Relaxed structures from a DFT study of AlH3F adsorbed on Ru(0001)

They can include metastable forms and reference structures, such as a clean host or a free molecule. Learned potentials proposed many of the starting structures, and made any amorphous part.

A slab (AlFH3Ru64), relaxed in rev-vdW-DF2 with the first 32 atoms held:
69
Lattice="10.8425 0 0 -5.4212 9.3898 0 0 0 22.5" pbc="T T F"
Ru 0 1.565 6
Ru 2.711 1.565 6
Ru 5.421 1.565 6
Ru 8.132 1.565 6
Ru -1.355 3.912 6
Ru 1.355 3.912 6
Ru 4.066 3.912 6
Ru 6.777 3.912 6
Ru -2.711 6.26 6
Ru 0 6.26 6
Ru 2.711 6.26 6
Ru 5.421 6.26 6
Ru -4.066 8.607 6
Ru -1.355 8.607 6
Ru 1.355 8.607 6
Ru 4.066 8.607 6
Ru 1.355 0.783 8.138
Ru 4.066 0.783 8.138
Ru 6.777 0.783 8.138
Ru 9.487 0.783 8.138
Ru 0 3.13 8.138
Ru 2.711 3.13 8.138
Ru 5.421 3.13 8.138
Ru 8.132 3.13 8.138
Ru -1.355 5.477 8.138
Ru 1.355 5.477 8.138
Ru 4.066 5.477 8.138
Ru 6.777 5.477 8.138
Ru -2.711 7.825 8.138
Ru 0 7.825 8.138
Ru 2.711 7.825 8.138
Ru 5.421 7.825 8.138
Ru 0.002 1.568 10.259
Ru 2.716 1.562 10.251
Ru 5.431 1.569 10.261
Ru 8.139 1.555 10.285
Ru -1.35 3.909 10.279
Ru 1.354 3.909 10.259
Ru 4.082 3.908 10.259
Ru 6.786 3.909 10.278
Ru -2.703 6.253 10.278
Ru 0.012 6.258 10.284
Ru 2.718 6.252 10.264
Ru 5.423 6.259 10.284
Ru -4.054 8.596 10.259
Ru -1.354 8.597 10.261
Ru 1.359 8.605 10.264
Ru 4.077 8.605 10.264
Ru 6.796 0.782 12.328
Ru 9.475 0.783 12.329
Ru -0.022 3.143 12.327
Ru 5.454 3.146 12.328
Ru 8.136 3.121 12.332
Ru -1.346 5.478 12.332
Ru 1.348 5.488 12.329
Ru 4.081 5.49 12.329
Ru 6.776 5.478 12.332
Ru -2.708 7.788 12.328
Ru 0.01 7.808 12.328
Ru 2.712 7.824 12.329
Ru 5.418 7.805 12.33
Ru 1.303 0.747 12.382
Ru 4.125 0.748 12.379
Ru 2.716 3.193 12.383
H 1.081 0.617 14.044
H 4.349 0.618 14.04
H 2.715 3.451 14.044
Al 2.716 1.563 14.322
F 2.717 1.562 15.982

A slab (AlFH3Ru64), relaxed in rev-vdW-DF2 with the first 32 atoms held:
69
Lattice="10.8425 0 0 -5.4212 9.3898 0 0 0 22.5" pbc="T T F"
Ru 0 1.565 6
Ru 2.711 1.565 6
Ru 5.421 1.565 6
Ru 8.132 1.565 6
Ru -1.355 3.912 6
Ru 1.355 3.912 6
Ru 4.066 3.912 6
Ru 6.777 3.912 6
Ru -2.711 6.26 6
Ru 0 6.26 6
Ru 2.711 6.26 6
Ru 5.421 6.26 6
Ru -4.066 8.607 6
Ru -1.355 8.607 6
Ru 1.355 8.607 6
Ru 4.066 8.607 6
Ru 1.355 0.783 8.138
Ru 4.066 0.783 8.138
Ru 6.777 0.783 8.138
Ru 9.487 0.783 8.138
Ru 0 3.13 8.138
Ru 2.711 3.13 8.138
Ru 5.421 3.13 8.138
Ru 8.132 3.13 8.138
Ru -1.355 5.477 8.138
Ru 1.355 5.477 8.138
Ru 4.066 5.477 8.138
Ru 6.777 5.477 8.138
Ru -2.711 7.825 8.138
Ru 0 7.825 8.138
Ru 2.711 7.825 8.138
Ru 5.421 7.825 8.138
Ru 0.013 1.558 10.254
Ru 2.711 1.559 10.273
Ru 5.435 1.559 10.273
Ru 8.132 1.558 10.255
Ru -1.349 3.916 10.255
Ru 1.37 3.914 10.253
Ru 4.072 3.903 10.284
Ru 6.773 3.914 10.252
Ru -2.699 6.251 10.273
Ru 0.003 6.25 10.271
Ru 2.714 6.258 10.284
Ru 5.432 6.259 10.284
Ru -4.061 8.61 10.273
Ru -1.349 8.604 10.27
Ru 1.365 8.609 10.271
Ru 4.072 8.594 10.253
Ru 1.39 0.762 12.333
Ru 4.068 0.785 12.33
Ru 6.749 0.76 12.333
Ru 2.731 3.125 12.328
Ru 5.407 3.126 12.328
Ru -1.35 5.513 12.333
Ru 1.367 5.495 12.33
Ru 4.071 5.474 12.331
Ru 6.773 5.492 12.328
Ru -2.712 7.822 12.33
Ru 0.005 7.822 12.33
Ru 2.701 7.806 12.33
Ru 5.436 7.81 12.328
Ru 9.491 0.728 12.377
Ru 0.049 3.154 12.377
Ru 8.09 3.154 12.375
H 9.491 0.477 14.043
H 0.266 3.283 14.043
H 7.868 3.285 14.039
Al -1.355 2.347 14.338
F 9.483 2.349 15.998
